Relaxed surfaces of Na2CdSnS4 (Pmn21)

Miller indices refer to the conventional cell with roughly a = 8.2 Å, b = 7.3 Å, c = 6.8 Å. A slab's termination, or an adsorbate's site, needn't be the most stable one. Unless it was free, the lattice is the bulk crystal's, which may come from another functional.

A (010) slab (4 Cd, 8 Na, 16 S and 4 Sn atoms), relaxed in r2SCAN+rVV10:
32
Lattice="6.7397 0 0 0 8.0441 0 0 0 27.9778" pbc="T T F"
S 3.963 1.952 7.466
S 3.963 6.092 7.466
Na 6.661 2.043 7.642
Na 6.661 6.001 7.642
Sn 3.398 0 8.759
S 0.995 0 8.906
Cd 3.472 4.022 8.901
S 0.9 4.022 9.143
S 4.254 0 10.994
Cd 0.052 0 11.227
S 4.355 4.022 11.257
Sn 0.001 4.022 11.353
S 0.685 2.077 12.605
S 0.685 5.967 12.605
Na 3.433 1.95 12.69
Na 3.433 6.094 12.69
Na 0.063 2.072 15.287
Na 0.063 5.972 15.287
S 4.054 1.945 15.373
S 4.054 6.099 15.373
Sn 3.371 0 16.625
S 0.985 0 16.72
Cd 3.421 4.022 16.751
S 0.884 4.022 16.983
S 4.27 0 18.835
Cd 0.102 0 19.077
S 4.365 4.022 19.072
Sn 0.028 4.022 19.219
Na 3.292 1.979 20.336
Na 3.292 6.065 20.336
S 0.593 2.07 20.512
S 0.593 5.974 20.512
